Relaxed point defects in Mg7Si8O24 (C2/m)

Each is one defect in a periodic cell, named by the atoms that it adds and removes. Nearby atoms may have rearranged, and its site needn't be the most stable one. Unless it was free, the lattice is the bulk crystal's, which may come from another functional.

One interstitial Si atom (Mg14O48Si17, charge +4), loosely relaxed in r2SCAN:
79
Lattice="9.611 0 -0.0463 4.8055 9.0602 -0.0232 -1.8295 0 10.3763" pbc="T T T"
Mg 9.729 3.04 -0.021
O 3.378 2.173 0.104
Si 9.915 5.98 0.147
O 8.335 6.727 0.271
O 5.836 7.404 0.881
O 0.986 1.548 1.023
O 5.826 4.455 1.043
Si 6.605 3.063 1.139
O 10.462 4.847 1.166
Si 2.577 1.488 1.317
O 8.226 3.218 1.383
Si 7.322 7.531 1.45
O 7.887 9.022 1.534
O 3.418 5.744 1.573
O 13.454 8.967 1.93
Mg 9.104 1.702 2.509
O 5.862 2.461 2.513
Mg 4.541 4.126 2.524
Si 11.769 5.775 2.516
Mg 4.51 7.201 2.475
Mg 8.96 4.658 2.644
O 2.926 2.397 2.655
O 10.257 6.478 2.807
O 7.589 6.63 2.758
O 4.871 8.966 3.179
O 10.051 3.141 3.506
O 5.682 0.063 3.566
O 2.598 4.618 3.709
O 5.255 5.726 3.661
O 12.35 7.064 3.677
Si 6.218 1.575 3.848
Si 2.017 3.069 3.85
Si 10.78 7.619 3.92
O 7.611 4.439 4.013
Si 6.845 5.831 4.029
O 7.802 1.564 4.146
O 5.444 2.228 5.1
Mg 8.679 3.217 5.13
Mg -0.827 0.139 5.247
Mg 3.912 5.819 5.181
O 2.403 2.491 5.288
O 7.147 6.638 5.4
O 10.293 7.239 5.382
O 4.74 7.494 6.014
O 9.721 4.657 6.058
O 0.016 1.721 6.179
O 2.063 0.076 6.278
O 4.866 4.515 6.278
Si 1.611 1.618 6.425
Si 5.703 3.157 6.406
Si 10.52 5.99 6.403
Si 6.32 7.631 6.376
O 7.304 3.298 6.743
O 2.511 5.812 6.666
O 7.721 0.001 7.154
Mg 8.517 4.672 7.616
Mg 8.282 1.788 7.738
O 4.946 2.526 7.749
Mg 3.462 4.194 7.709
Mg 3.431 7.243 7.742
O 2.021 2.301 7.84
O 9.721 6.461 7.794
O 6.609 7.135 7.92
O 4.027 9.028 8.299
O 4.907 0.005 8.63
O 9.292 3.213 8.84
O 4.506 5.794 8.862
Si 5.332 1.523 8.989
Si 6.024 6.172 9.038
Si 10.115 7.553 8.963
Si 1.306 3.047 9.134
O 2.109 4.422 9.156
O 6.924 1.633 9.32
O 7.344 5.093 9.268
O 11.673 7.4 9.349
O 9.131 7.098 10.207
O 4.516 2.059 10.279
Mg 2.942 5.742 10.33
Mg 3.023 9.017 10.305

One interstitial Si atom (Mg14O48Si17, charge -2), loosely relaxed in r2SCAN:
79
Lattice="9.611 0 -0.0463 4.8055 9.0602 -0.0232 -1.8295 0 10.3763" pbc="T T T"
O 3.256 2.229 0.101
O 8.064 6.861 0.075
O 5.642 7.487 1.043
Si 6.312 0.016 1.101
O 0.835 1.597 1.068
O 10.528 4.609 1.131
Si 6.577 3.135 1.222
O 5.718 4.473 1.154
Si 11.383 5.95 1.193
Si 2.435 1.533 1.309
Si 7.242 7.554 1.284
O 7.907 0.018 1.362
O 2.951 0.014 1.514
O 8.172 3.212 1.48
O 3.367 5.878 1.502
O 10.648 6.783 2.427
O 5.843 2.303 2.458
Mg 9.197 1.524 2.631
O 2.853 2.415 2.633
Mg 4.303 4.445 2.587
Mg 9.114 4.642 2.566
O 7.66 6.671 2.607
Mg 4.398 7.557 2.657
O 0.299 0.013 3.608
O 10.122 3.228 3.633
O 5.745 0.01 3.68
O 5.318 5.858 3.653
Si 6.221 1.558 3.89
Si 6.92 5.98 3.925
Si 11.028 7.523 3.862
Si 2.112 3.104 3.951
O 2.925 4.486 4.024
O 7.731 4.597 4
O 7.794 1.684 4.093
O 12.6 7.398 4.065
O 5.342 2.286 5.014
O 10.149 6.786 4.981
Mg 8.693 0.013 5.135
Mg 8.685 3.224 5.171
Mg 3.878 5.861 5.192
O 2.384 2.228 5.288
O 7.191 6.857 5.263
O -0.018 1.651 6.226
O 4.789 7.432 6.202
O 4.787 4.481 6.338
O 9.591 4.604 6.321
Si 5.621 3.119 6.388
Si 10.428 5.964 6.362
Si 1.556 1.537 6.503
Si 6.363 7.547 6.478
O 7.323 0.011 6.571
O 2.075 0.012 6.688
O 7.214 3.219 6.655
O 2.41 5.863 6.676
O 9.674 6.735 7.624
Mg 8.229 1.377 7.681
O 4.865 2.361 7.657
Mg 8.173 4.623 7.738
Mg 3.426 7.709 7.705
O 1.96 2.419 7.834
Mg 3.371 4.462 7.76
O 6.768 6.66 7.808
O -0.48 0.013 8.83
O 9.194 3.249 8.83
O 4.792 0.013 8.949
O 4.39 5.84 8.851
Si 5.325 1.562 8.979
Si 10.132 7.525 8.952
Si 1.178 3.106 9.125
Si 5.985 5.98 9.102
O 2.002 4.484 9.233
O 6.805 4.6 9.214
O 6.889 1.631 9.274
O 11.695 7.454 9.251
O 4.516 2.216 10.249
O 9.322 6.863 10.217
Mg -1.734 0.013 10.274
Mg 7.777 3.219 10.319
Mg 2.972 5.866 10.34

One interstitial Si atom (Mg14O48Si17, charge -4), loosely relaxed in r2SCAN:
79
Lattice="9.611 0 -0.0463 4.8055 9.0602 -0.0232 -1.8295 0 10.3763" pbc="T T T"
Mg 9.606 3.225 -0.038
Mg 4.819 5.857 0.045
O 3.32 2.239 0.114
O 8.13 6.853 0.143
Si 6.545 2.959 0.944
Si 6.601 0.413 0.956
O 0.897 1.632 1.066
O 5.722 4.403 1.1
O 5.696 7.473 1.077
O 10.589 4.561 1.156
Si 11.403 5.942 1.221
Si 2.483 1.544 1.316
Si 7.284 7.563 1.324
O 8.223 0.071 1.354
O 8.149 3.232 1.399
O 2.987 0.025 1.514
O 3.391 5.888 1.565
O 5.75 2.441 2.477
Mg 9.113 4.606 2.522
O 10.613 6.683 2.481
Mg 9.205 1.485 2.593
Mg 4.476 4.34 2.629
Mg 4.377 7.61 2.632
O 2.874 2.381 2.663
O 7.682 6.722 2.67
O 10.148 3.229 3.648
O 0.35 0.015 3.663
O 5.369 5.825 3.729
O 5.693 0.021 3.809
Si 6.186 1.582 3.8
Si 11.019 7.538 3.837
O 7.775 1.669 4.039
Si 2.142 3.103 3.955
O 3.001 4.453 4.04
O 7.817 4.634 4.031
Si 6.967 5.989 3.967
O 12.603 7.417 4.05
O 5.355 2.403 4.904
O 10.219 6.77 5.006
Mg 13.491 9.055 5.107
Mg 8.699 3.231 5.166
O 2.392 2.231 5.302
Mg 3.898 5.79 5.259
O 7.237 6.864 5.312
O -0.012 1.684 6.246
O 4.819 7.38 6.224
Si 5.639 2.985 6.381
O 9.604 4.658 6.393
Si 10.485 6.007 6.415
Si 1.561 1.566 6.521
O 4.777 4.337 6.518
Si 6.383 7.559 6.505
O 7.237 3.201 6.635
O 12.231 9.014 6.592
O 2.06 0.035 6.699
O 2.459 5.817 6.749
O 5.051 1.847 7.381
O 9.757 6.906 7.601
Mg 8.23 1.358 7.712
Mg 8.187 4.559 7.751
Mg 3.482 7.669 7.776
O 1.978 2.436 7.857
O 6.798 6.74 7.863
Mg 3.493 4.388 8.01
O 9.205 3.202 8.841
O -0.45 0.025 8.882
O 4.434 5.938 8.9
Si 5.308 1.656 8.985
Si 10.154 7.537 9.034
Si 1.188 3.125 9.149
Si 6.035 6.019 9.145
O 4.808 0.047 9.206
O 6.883 4.658 9.21
O 6.898 1.68 9.278
O 1.938 4.537 9.266
O 11.724 7.471 9.309
O 4.484 2.995 9.51
O 9.342 6.692 10.156
Mg -1.729 0.041 10.325

One interstitial Si atom (Mg14O48Si17, charge -1, atomic moments summing to 0.8 μB), relaxed in r2SCAN:
79
Lattice="9.611 0 -0.0463 4.8055 9.0602 -0.0232 -1.8295 0 10.3763" pbc="T T T"
Mg 9.603 3.228 -0.044
Mg 4.797 5.857 -0.022
O 3.238 2.205 0.076
O 8.045 6.883 0.05
O 0.835 1.575 1.041
O 5.641 7.51 1.017
Si 6.305 0.016 1.089
O 10.535 4.603 1.13
Si 6.582 3.14 1.223
O 5.727 4.48 1.152
Si 11.387 5.945 1.197
O 7.903 0.016 1.345
Si 2.434 1.532 1.31
Si 7.24 7.554 1.286
O 2.954 0.013 1.499
O 8.177 3.2 1.488
O 3.372 5.887 1.51
O 10.652 6.774 2.435
O 5.846 2.311 2.462
Mg 9.199 1.524 2.633
O 2.85 2.424 2.621
Mg 4.305 4.443 2.585
Mg 9.113 4.643 2.563
O 7.656 6.661 2.595
Mg 4.396 7.56 2.657
O 0.319 0.013 3.599
O 10.116 3.22 3.626
O 5.312 5.865 3.648
O 5.735 0.011 3.708
Si 6.215 1.561 3.882
Si 2.109 3.11 3.941
Si 6.916 5.975 3.917
Si 11.021 7.522 3.856
O 2.915 4.496 4.019
O 7.722 4.589 3.996
O 7.788 1.649 4.129
O 12.594 7.435 4.104
O 5.354 2.273 5.032
O 10.162 6.804 5.003
Mg -0.844 0.012 5.191
Mg 8.688 3.233 5.155
Mg 3.882 5.852 5.177
O 2.39 2.234 5.278
O 7.197 6.853 5.253
O -0.014 1.658 6.225
O 4.792 7.426 6.202
O 4.79 4.487 6.339
O 9.596 4.597 6.32
Si 5.623 3.128 6.391
Si 10.43 5.956 6.366
Si 1.566 1.545 6.491
Si 6.373 7.539 6.466
O 2.056 0.012 6.69
O 7.221 3.213 6.668
O 2.417 5.871 6.69
O 7.442 0.012 6.764
O 9.677 6.728 7.628
Mg 8.247 1.577 7.704
O 4.869 2.363 7.658
Mg 8.17 4.668 7.734
Mg 3.441 7.508 7.728
O 1.963 2.428 7.826
Mg 3.366 4.416 7.756
O 6.77 6.654 7.8
O -0.585 0.013 8.698
O 9.185 3.226 8.805
O 4.38 5.859 8.827
O 4.808 0.012 8.948
Si 5.321 1.568 8.987
Si 10.127 7.516 8.961
Si 1.176 3.11 9.119
Si 5.983 5.975 9.095
O 1.992 4.488 9.234
O 6.797 4.596 9.213
O 6.889 1.644 9.275
O 11.694 7.442 9.253
Mg 7.797 0.013 10.232
O 9.316 6.861 10.224
O 4.511 2.216 10.254

One interstitial Si atom (Mg14O48Si17, charge -3, atomic moments summing to 0.5 μB), loosely relaxed in r2SCAN:
79
Lattice="9.611 0 -0.0463 4.8055 9.0602 -0.0232 -1.8295 0 10.3763" pbc="T T T"
Mg 9.608 3.198 -0.039
Mg 4.81 5.895 -0.018
O 3.296 2.301 0.136
O 8.109 6.812 0.084
O 0.901 1.605 1.074
O 10.597 4.517 1.115
O 5.804 4.581 1.132
O 5.716 7.485 1.05
Si 6.577 3.172 1.188
Si 11.393 5.909 1.166
Si 6.712 0.061 1.261
Si 2.492 1.534 1.312
Si 7.308 7.556 1.275
O 3.041 0.016 1.429
O 8.345 0 1.46
O 8.179 3.207 1.488
O 3.381 5.878 1.509
O 5.747 2.584 2.545
O 10.583 6.552 2.497
Mg 4.426 4.456 2.591
Mg 9.21 4.646 2.567
O 7.705 6.754 2.644
Mg 9.281 1.494 2.654
O 2.875 2.307 2.696
Mg 4.486 7.608 2.68
O 5.789 0.021 3.574
O 0.393 0.025 3.731
O 10.173 3.224 3.665
O 5.374 5.888 3.682
Si 6.211 1.604 3.81
Si 11.026 7.503 3.787
Si 6.981 6.023 3.935
O 7.791 1.702 4.041
Si 2.169 3.08 3.966
O 3.012 4.445 4.007
O 7.811 4.652 3.999
O 12.605 7.404 4.02
O 5.353 2.217 5.015
O 10.166 6.869 4.981
Mg 8.692 0.02 5.155
Mg 8.701 3.254 5.17
Mg 3.895 5.846 5.191
O 2.413 2.244 5.337
O 7.229 6.886 5.287
O -0.011 1.694 6.249
O 4.8 7.406 6.219
Si 5.62 3.05 6.381
O 4.766 4.411 6.364
O 9.567 4.694 6.35
Si 10.429 6.05 6.361
Si 1.562 1.554 6.532
Si 6.373 7.548 6.494
O 7.377 0.014 6.602
O 7.215 3.222 6.633
O 2.052 0.021 6.733
O 2.412 5.87 6.655
O 4.911 2.186 7.58
O 9.728 6.92 7.562
Mg 8.244 1.383 7.718
Mg 8.157 4.605 7.75
Mg 3.446 7.709 7.741
Mg 3.354 4.479 7.772
O 6.786 6.644 7.813
O 1.975 2.44 7.861
O 9.197 3.222 8.821
O 4.394 5.876 8.833
O -0.454 0.02 8.859
Si 5.313 1.578 9.014
Si 10.126 7.528 8.998
O 4.79 0.022 9.12
Si 1.183 3.139 9.143
Si 5.992 5.958 9.103
O 1.981 4.532 9.224
O 6.788 4.566 9.2
O 6.886 1.626 9.311
O 11.699 7.475 9.289
O 4.488 2.502 10.077
O 9.308 6.619 10.079
Mg -1.696 0.014 10.323

One interstitial O atom (Mg14O49Si16, charge -2), loosely relaxed in r2SCAN:
79
Lattice="9.611 0 -0.0463 4.8055 9.0602 -0.0232 -1.8295 0 10.3763" pbc="T T T"
O 3.265 2.101 0.02
Mg 9.597 3.226 -0.023
Mg 4.791 5.834 0
O 8.071 6.961 -0.003
O 7.3 0.001 0.177
O 0.88 1.561 0.984
O 5.685 7.502 0.959
Si 6.542 3.113 1.238
O 5.752 4.509 1.182
O 10.56 4.55 1.158
Si 11.349 5.948 1.216
Si 2.46 1.508 1.295
Si 7.266 7.555 1.271
O 8.218 0.001 1.404
O 2.99 0.001 1.536
O 8.153 3.17 1.505
O 3.349 5.893 1.529
O 10.59 6.633 2.541
Mg 9.159 1.506 2.567
O 2.852 2.435 2.583
O 5.784 2.426 2.563
Mg 4.323 4.415 2.583
Mg 9.13 4.647 2.558
O 7.657 6.628 2.559
Mg 4.354 7.555 2.589
O 0.331 0 3.55
O 5.69 -0.001 3.636
O 10.105 3.196 3.616
O 5.301 5.865 3.641
Si 6.188 1.524 3.877
Si 2.097 3.096 3.91
Si 6.904 5.966 3.887
Si 10.994 7.535 3.855
O 2.916 4.469 4.009
O 7.724 4.593 3.986
O 7.773 1.595 4.147
O 12.579 7.466 4.124
Mg 8.671 3.256 5.139
O 10.218 6.94 5.144
Mg -0.781 0 5.155
O 5.412 2.121 5.165
O 2.385 2.187 5.229
Mg 3.865 5.805 5.163
O 7.191 6.875 5.206
O -0.03 1.684 6.213
O 4.776 7.377 6.19
O 4.799 4.432 6.296
O 9.606 4.628 6.273
Si 10.447 5.979 6.448
Si 6.36 7.517 6.433
Si 1.554 1.544 6.456
Si 5.641 3.081 6.47
O 1.991 0.001 6.669
O 7.252 3.27 6.688
O 2.447 5.792 6.713
O 7.737 0 7.155
Mg 8.226 1.832 7.73
O 1.971 2.412 7.788
O 4.917 2.45 7.808
Mg 3.491 4.233 7.818
Mg 8.296 4.828 7.794
O 6.776 6.65 7.765
O 9.722 6.608 7.786
Mg 3.421 7.229 7.754
O -0.806 0.001 8.348
O 4.758 -0.001 8.479
O 9.244 3.251 8.809
O 4.439 5.809 8.833
Si 1.233 3.084 9.119
Si 6.039 5.978 9.096
Si 10.101 7.633 9.134
Si 5.295 1.426 9.157
O 6.903 4.649 9.244
O 6.908 1.689 9.273
O 2.096 4.413 9.266
O 11.714 7.371 9.25
Mg 7.717 0.001 10.205
O 4.422 2.311 10.237
O 9.228 6.751 10.216

One interstitial O atom (Mg14O49Si16, charge -4), loosely relaxed in r2SCAN:
79
Lattice="9.611 0 -0.0463 4.8055 9.0602 -0.0232 -1.8295 0 10.3763" pbc="T T T"
O 3.274 2.277 0.122
O 8.033 6.802 0.081
O 0.868 1.604 1.056
Si 6.585 3.069 1.139
O 5.819 4.525 1.07
O 10.613 4.547 1.092
O 5.636 7.508 1.062
Si 11.404 5.934 1.213
Si 2.457 1.516 1.292
Si 7.236 7.555 1.27
O 2.998 0 1.411
O 8.183 3.282 1.43
O 8.228 0.092 1.517
O 3.394 5.871 1.53
O 6.971 0.918 1.721
O 5.654 2.585 2.464
Mg 9.188 4.635 2.533
O 10.592 6.6 2.505
Mg 4.481 4.388 2.577
O 7.659 6.752 2.63
Mg 9.266 1.458 2.662
O 2.838 2.271 2.681
Mg 4.389 7.578 2.687
Si 6.28 1.473 3.565
O 10.16 3.214 3.64
O 5.359 5.853 3.674
O 5.199 9.026 3.701
O 10.458 9.014 3.682
Si 10.985 7.503 3.842
Si 2.154 3.068 3.941
Si 6.96 6.003 3.923
O 3.005 4.424 3.968
O 7.814 4.649 3.986
O 7.822 1.658 4.053
O 12.572 7.386 4.06
O 5.459 2.21 4.859
O 10.168 6.785 5.034
Mg 8.665 3.199 5.137
Mg 13.459 9.058 5.12
Mg 3.883 5.809 5.18
O 2.394 2.244 5.323
O 7.211 6.858 5.283
O -0.024 1.652 6.248
O 4.783 7.384 6.218
Si 5.635 2.984 6.255
O 4.787 4.365 6.289
O 9.588 4.591 6.329
Si 10.437 5.951 6.402
Si 1.549 1.538 6.512
Si 6.354 7.539 6.477
O 7.219 3.18 6.615
O 12.171 9.016 6.6
O 2.05 0.007 6.696
O 2.424 5.79 6.673
O 4.901 2.179 7.504
Mg 8.211 1.352 7.707
Mg 8.164 4.565 7.713
O 9.71 6.706 7.683
Mg 3.415 4.381 7.762
O 6.766 6.677 7.818
Mg 3.438 7.67 7.762
O 1.964 2.405 7.852
O 9.191 3.213 8.821
O 4.389 5.843 8.801
O -0.494 0.004 8.888
Si 5.275 1.534 8.948
O 9.553 9.059 8.931
Si 10.095 7.538 9.037
Si 1.176 3.118 9.131
Si 5.981 5.955 9.089
O 1.988 4.499 9.207
O 6.818 4.589 9.173
O 6.848 1.621 9.272
O 11.676 7.456 9.297
O 4.454 2.454 10.008
Mg 7.805 0.039 10.269
Mg 7.758 3.203 10.324
O 9.292 6.828 10.256
Mg 2.976 5.858 10.35

One interstitial O atom (Mg14O49Si16, charge -1, atomic moments summing to 0.9 μB), loosely relaxed in r2SCAN:
79
Lattice="9.611 0 -0.0463 4.8055 9.0602 -0.0232 -1.8295 0 10.3763" pbc="T T T"
O 3.268 2.186 0.027
Mg 9.603 3.224 -0.024
Mg 4.797 5.838 -0.002
O 8.076 6.877 0.003
O 5.705 7.523 0.935
O 0.898 1.538 0.96
O 5.784 4.504 1.129
O 10.592 4.555 1.107
Si 6.577 3.11 1.224
Si 11.383 5.95 1.2
Si 2.485 1.51 1.275
Si 7.292 7.552 1.25
O 3.034 0.001 1.438
O 8.367 0 1.477
O 8.184 3.159 1.5
O 3.38 5.901 1.523
O 11.816 9.056 1.495
O 5.773 2.446 2.526
Mg 9.178 4.664 2.544
O 10.578 6.614 2.501
Mg 9.253 1.534 2.615
O 2.856 2.381 2.599
Mg 4.373 4.398 2.568
O 7.662 6.681 2.575
Mg 4.448 7.529 2.636
O 0.404 0.001 3.605
O 10.133 3.198 3.608
O 5.328 5.865 3.63
O 5.631 -0.001 3.707
Si 6.178 1.523 3.824
Si 10.984 7.537 3.799
Si 2.129 3.084 3.908
Si 6.936 5.977 3.885
O 2.952 4.457 3.989
O 7.758 4.605 3.967
O 7.767 1.572 4.106
O 12.573 7.489 4.08
O 10.203 6.857 5.043
O 5.395 2.2 5.07
Mg 8.677 3.242 5.104
Mg 3.871 5.821 5.126
Mg -0.794 0 5.152
O 2.391 2.202 5.249
O 7.198 6.862 5.224
O -0.037 1.675 6.201
O 4.769 7.386 6.178
O 4.787 4.468 6.306
O 9.594 4.592 6.285
Si 5.623 3.113 6.383
Si 10.43 5.948 6.36
Si 6.355 7.516 6.434
Si 1.549 1.545 6.458
O 1.99 0 6.692
O 7.228 3.247 6.652
O 2.424 5.814 6.675
O 7.696 0 7.144
Mg 8.224 1.824 7.701
O 4.888 2.382 7.682
Mg 3.4 4.294 7.749
Mg 8.205 4.768 7.726
O 9.696 6.681 7.657
Mg 3.42 7.238 7.725
O 1.952 2.434 7.789
O 6.758 6.626 7.764
O -0.827 0.001 8.324
O 9.203 3.24 8.79
O 4.399 5.821 8.813
O 4.818 0 8.874
Si 5.282 1.548 9.036
Si 10.088 7.513 9.012
Si 1.198 3.125 9.105
Si 6.004 5.937 9.082
O 2.025 4.485 9.215
O 6.832 4.577 9.193
O 6.875 1.642 9.286
O 11.682 7.42 9.263
Mg 7.784 0.001 10.167
O 4.472 2.267 10.232
O 9.278 6.791 10.207

One interstitial O atom (Mg14O49Si16, charge -3, atomic moments summing to 0.8 μB), loosely relaxed in r2SCAN:
79
Lattice="9.611 0 -0.0463 4.8055 9.0602 -0.0232 -1.8295 0 10.3763" pbc="T T T"
Mg 9.584 3.212 -0.042
Mg 4.792 5.852 -0.01
O 3.257 2.254 0.089
O 8.019 6.817 0.068
O 0.866 1.579 1.017
O 5.635 7.529 1.025
Si 6.585 3.094 1.138
O 5.824 4.543 1.074
O 10.615 4.538 1.099
Si 11.408 5.925 1.221
Si 2.455 1.518 1.286
Si 7.233 7.556 1.275
O 2.996 0.002 1.382
O 8.185 3.272 1.437
O 8.219 0.053 1.528
O 3.397 5.865 1.539
O 6.98 0.895 1.743
O 5.675 2.584 2.462
Mg 9.19 4.63 2.537
O 10.605 6.593 2.518
Mg 9.255 1.452 2.646
Mg 4.479 4.383 2.583
O 7.651 6.756 2.63
O 2.836 2.292 2.658
Mg 4.391 7.585 2.687
Si 6.299 1.463 3.555
O 10.157 3.205 3.634
O 5.355 5.858 3.676
O 5.231 9.03 3.683
O 10.458 9.015 3.713
Si 10.988 7.503 3.842
Si 2.152 3.069 3.934
Si 6.957 6.002 3.923
O 2.997 4.429 3.975
O 7.811 4.647 3.983
O 7.835 1.624 4.087
O 12.576 7.419 4.102
O 5.486 2.209 4.861
Mg 8.674 3.209 5.122
O 10.182 6.805 5.056
Mg -0.869 0.006 5.193
Mg 3.889 5.799 5.169
O 2.404 2.234 5.308
O 7.213 6.847 5.289
O -0.018 1.657 6.244
O 4.781 7.385 6.216
Si 5.637 2.988 6.254
O 4.78 4.36 6.303
O 9.601 4.586 6.33
Si 10.434 5.95 6.409
Si 1.56 1.542 6.5
Si 6.358 7.533 6.476
O 7.227 3.181 6.628
O 2.034 0.007 6.712
O 2.43 5.826 6.7
O 12.269 9.04 6.751
O 4.92 2.155 7.497
Mg 8.212 1.561 7.71
Mg 8.16 4.626 7.708
O 9.694 6.703 7.688
O 1.968 2.421 7.838
Mg 3.404 4.353 7.767
O 6.758 6.669 7.819
Mg 3.419 7.48 7.754
O -0.61 -0.001 8.717
O 9.18 3.196 8.793
O 4.379 5.845 8.796
O 9.562 9.057 8.946
Si 5.269 1.537 8.959
Si 1.172 3.124 9.119
Si 5.977 5.945 9.093
Si 10.08 7.528 9.05
O 1.972 4.508 9.206
O 6.814 4.583 9.175
O 6.847 1.628 9.279
O 11.668 7.444 9.287
O 4.452 2.463 10.013
Mg 7.736 0.032 10.257
O 9.285 6.815 10.264

Mg in place of one Si atom (Mg15O48Si15, charge -2), loosely relaxed in r2SCAN:
78
Lattice="9.611 0 -0.0463 4.8055 9.0602 -0.0232 -1.8295 0 10.3763" pbc="T T T"
O 6.355 2.147 -0.031
O 8.103 6.868 -0.034
O 11.156 7.006 0.082
O 0.912 1.617 0.903
O 10.714 4.457 0.894
O 5.705 7.442 0.899
O 5.842 4.565 0.981
Si 2.491 1.52 1.201
Si 6.624 3.202 1.191
Si 11.385 5.868 1.246
Si 7.282 7.525 1.201
O 7.773 9.053 1.342
O 8.235 3.277 1.446
O 3.408 5.79 1.51
O 8.663 0.022 1.895
Mg 9.151 1.82 2.52
O 2.895 2.364 2.533
Mg 9.286 4.755 2.517
O 10.519 6.279 2.533
O 7.67 6.715 2.55
O 5.863 2.75 2.59
Mg 4.457 4.341 2.553
Mg 4.276 7.271 2.623
O 0.169 0.037 3.047
O 5.607 0.269 3.31
O 10.193 3.208 3.565
O 5.387 5.809 3.597
Si 6.181 1.629 3.785
Si 2.19 3.053 3.864
Si 6.98 5.989 3.858
Mg 10.854 7.603 3.851
O 3.068 4.368 4.011
O 7.86 4.66 3.958
O 7.792 1.687 4.107
O 12.74 7.433 4.153
Mg 13.438 9.019 5.049
O 5.422 2.213 5.113
Mg 8.717 3.286 5.108
Mg 3.839 5.848 5.132
O 2.387 2.073 5.152
O 7.163 6.938 5.163
O 10.075 7.185 5.504
O -0.019 1.602 6.127
O 4.801 7.444 6.214
O 4.819 4.49 6.321
O 9.627 4.609 6.276
Si 1.566 1.514 6.424
Si 5.65 3.131 6.414
Si 6.382 7.523 6.443
Si 10.403 6.012 6.476
O 7.258 3.258 6.676
O 2.418 5.8 6.746
O 6.852 9.057 6.703
O 7.681 0.009 7.18
Mg 8.239 1.807 7.684
O 4.899 2.429 7.746
O 1.967 2.455 7.71
Mg 3.411 4.324 7.73
Mg 8.265 4.782 7.744
O 6.803 6.603 7.738
Mg 3.408 7.261 7.722
O 9.662 6.425 7.966
O -0.831 0.013 8.357
O 9.229 3.204 8.722
O 4.411 5.842 8.774
O 9.61 9.039 8.815
Si 6.012 5.932 9.046
Si 5.289 1.515 9.056
Si 1.217 3.108 9.054
Si 10.071 7.501 9.125
O 2.062 4.446 9.206
O 6.823 4.562 9.157
O 6.876 1.609 9.315
O 11.676 7.454 9.315
O 1.479 2.13 10.319
Mg 7.8 3.219 10.266
Mg 2.957 5.844 10.326
Mg 2.982 9.054 10.338

Mg in place of one Si atom (Mg15O48Si15, charge -4, atomic moments summing to 1.7 μB), relaxed in r2SCAN:
78
Lattice="9.611 0 -0.0463 4.8055 9.0602 -0.0232 -1.8295 0 10.3763" pbc="T T T"
O 3.307 2.227 0.047
Mg 4.786 5.852 -0.02
O 8.102 6.726 0.111
O 5.735 7.495 0.913
O 0.912 1.524 0.964
O 5.823 4.403 1.044
O 10.534 4.366 1.055
Si 2.488 1.503 1.239
Si 6.587 3.01 1.191
Mg 11.355 6.026 1.21
Si 7.296 7.545 1.251
O 7.87 9.054 1.314
O 8.172 3.079 1.485
O 3.61 5.909 1.528
O 8.35 0.006 1.554
Mg 9.175 1.537 2.515
O 5.788 2.366 2.504
Mg 4.395 4.466 2.506
Mg 9.341 4.65 2.521
Mg 4.307 7.471 2.507
O 2.879 2.269 2.622
O 7.594 6.838 2.672
O 10.36 6.447 2.854
O 5.109 9.016 3.492
O 10.168 3.119 3.63
O 10.508 9.042 3.635
O 5.372 5.808 3.683
Si 6.205 1.502 3.836
Si 2.165 3.033 3.892
O 7.837 4.621 3.91
Si 6.968 5.969 3.901
Si 10.917 7.478 3.927
O 3.017 4.381 3.995
O 7.787 1.618 4.1
O 12.536 7.408 4.104
O 5.414 2.194 5.079
Mg 8.719 3.226 5.09
Mg 3.876 5.831 5.111
Mg 3.884 9.03 5.109
O 2.434 2.158 5.248
O 7.22 6.775 5.3
O 10.215 7.119 5.354
O 0.006 1.625 6.169
O 9.663 4.608 6.216
O 4.792 7.414 6.164
O 4.864 4.509 6.265
Si 5.683 3.142 6.372
Si 1.581 1.507 6.454
Si 10.466 5.974 6.457
Si 6.365 7.499 6.466
O 7.286 3.237 6.625
O 6.866 9.032 6.603
O 7.497 0.016 6.737
O 2.469 5.825 6.703
Mg 8.272 1.564 7.699
O 4.901 2.528 7.709
Mg 3.493 4.394 7.748
Mg 8.295 4.698 7.743
Mg 3.415 7.502 7.739
O 1.984 2.351 7.797
O 9.664 6.488 7.81
O 6.758 6.701 7.834
O 4.879 0.049 8.505
O 9.242 3.178 8.717
O 4.237 9.056 8.662
O 4.415 5.861 8.806
Si 5.312 1.531 8.954
Si 10.031 7.588 9.013
Si 1.224 3.095 9.08
O 6.814 4.546 9.104
Si 6.017 5.933 9.103
O 6.89 1.628 9.243
O 2.073 4.447 9.151
O 11.643 7.463 9.223
O 4.493 2.072 10.246
O 9.125 7.267 10.236
Mg 7.777 3.185 10.313
Mg 12.579 9.034 10.256
